Relaxed structures: Cmc21 K2Se3(110) on R-3m RbHoSe2(0001)

2 cells of K2Se3(110) on 6 of RbHoSe2(0001), with [001] along [1-100]; the film is strained by −2.6% and −4.5% in the plane and +2.9% along its normal. The learned potential PET-MAD placed the film on the substrate, for up to three pairs of terminations. DFT then relaxed up to 6 Å on each side of the interface, with the rest of the substrate held and the rest of the film rigid, and the same atoms of each slab alone.

The strained slab of Cmc21 K2Se3(110) alone (32 K and 48 Se atoms), relaxed in r2SCAN+rVV10:
80
Lattice="-6.2643 -3.6167 0 6.2643 -10.85 0 0 0 38.4" pbc="T T F"
Se 0.302 -13.887 7.005
Se -2.831 -8.462 7.006
K 4.374 -7.941 7.14
K 1.24 -2.517 7.141
Se -0.909 -8.767 8.354
Se -4.041 -3.342 8.354
K 4.554 -11.79 9.164
Se 2.232 -9.487 9.16
K 1.422 -6.366 9.165
Se -0.9 -4.062 9.162
K 0.662 -12.137 10.322
Se -1.709 -9.885 10.302
K -2.47 -6.712 10.322
Se -4.842 -4.46 10.302
Se 3.728 -9.277 11.024
Se 0.597 -3.852 11.025
Se 3.272 -11.298 12.244
Se 0.14 -5.873 12.245
K 0.77 -9.094 12.397
K -2.363 -3.669 12.395
K 3.227 -6.132 13.38
K 0.095 -0.707 13.38
Se -0.56 -11.888 13.493
Se -3.692 -6.463 13.493
Se 1.409 -12.49 14.703
Se -1.723 -7.065 14.703
K 3.677 -10.109 15.408
K 0.545 -4.684 15.408
Se 1.302 -7.855 15.491
Se -1.83 -2.43 15.491
Se 0.536 -13.719 16.567
Se -2.596 -8.294 16.567
K -0.268 -10.537 16.666
K -3.4 -5.112 16.666
Se 2.782 -7.684 17.364
Se -0.35 -2.259 17.364
Se 2.359 -9.708 18.573
Se -0.773 -4.283 18.573
K -0.17 -7.489 18.692
K -3.303 -2.064 18.692
K 5.428 -9.944 19.698
K 2.296 -4.519 19.698
Se -1.491 -10.275 19.812
Se -4.623 -4.85 19.812
Se 0.478 -10.877 21.022
Se -2.654 -5.452 21.022
K 2.746 -8.496 21.726
K -0.386 -3.071 21.726
Se 3.503 -11.667 21.809
Se 0.371 -6.242 21.809
Se -0.394 -12.107 22.885
Se -3.527 -6.681 22.885
K -1.199 -8.925 22.984
K -4.331 -3.5 22.984
Se 4.983 -11.497 23.682
Se 1.851 -6.072 23.682
Se 1.427 -8.095 24.892
Se -1.705 -2.67 24.892
K 2.031 -11.302 25.01
K -1.101 -5.877 25.01
K 4.497 -8.332 26.017
K 1.365 -2.907 26.017
Se -2.422 -8.663 26.13
Se -5.554 -3.238 26.13
Se -0.455 -9.296 27.351
Se -3.587 -3.871 27.351
Se 2.573 -10.057 28.113
K 1.8 -6.894 28.06
Se -0.559 -4.632 28.113
K -1.332 -1.469 28.06
K 0.903 -12.724 29.225
Se -1.372 -10.447 29.239
K -2.23 -7.299 29.225
Se -4.504 -5.022 29.239
Se 3.934 -9.977 30.072
Se 0.802 -4.552 30.072
K 1.025 -9.355 31.259
K -2.107 -3.93 31.259
Se 3.181 -11.758 31.437
Se 0.049 -6.333 31.437
